Relaxed point defects in MoY7Si8O28 (P1)

Each is one defect in a periodic cell, named by the atoms that it adds and removes. Nearby atoms may have rearranged, and its site needn't be the most stable one. Unless it was free, the lattice is the bulk crystal's, which may come from another functional.

One interstitial H atom (HMoO28Si8Y7, net moment 4 μB), relaxed in r2SCAN with the lattice free:
45
Lattice="2.3506 0.0196 -6.942 0.0629 -8.0274 0.0442 -7.6625 -15.9566 -6.8951" pbc="T T T"
Y -4.644 -20.052 -12.067
Mo -4.517 -16.055 -12.045
O -5.612 -17.954 -11.686
O -2.919 -11.242 -10.994
O -2.459 -16.495 -10.818
Si -1.96 -9.967 -10.786
Si -5.761 -22.042 -9.904
O -4.958 -15.379 -9.824
O -4.904 -20.684 -9.718
O -6.735 -17.939 -9.232
O -1.757 -10.081 -9.127
O -2.163 -13.968 -8.949
Y -3.124 -16.04 -8.63
Y -3.215 -11.92 -8.579
O 0.75 -10.014 -8.157
O -4.293 -17.949 -8.112
Si -5.869 -17.932 -7.788
Si -0.806 -10.049 -7.758
O -6.425 -19.289 -7.123
O -6.519 -16.597 -7.143
O -1.331 -8.663 -7.069
O -1.41 -11.348 -7.039
H -0.072 -7.806 -6.964
O 0.788 -7.262 -6.918
O 1.249 -4.686 -6.706
O -3.723 -15.352 -6.594
O -3.819 -12.69 -6.6
Si 0.578 -5.935 -5.957
Si -4.369 -14.041 -5.903
O -5.936 -14.073 -5.559
O -0.967 -5.991 -5.532
Y -2.027 -12.098 -5.073
Y -2.174 -7.96 -5.045
O -2.91 -10.073 -4.637
O 1.529 -5.978 -4.622
O -3.459 -13.99 -4.485
O -0.217 -8.692 -4.07
O -0.172 -3.378 -4.105
Si 0.65 -1.987 -3.999
Si -3.138 -14.008 -2.842
O -2.323 -7.336 -2.774
O -2.273 -12.652 -2.724
O 0.529 -6.062 -2.148
Y -0.413 -8.097 -1.793
Y -0.456 -3.963 -1.75
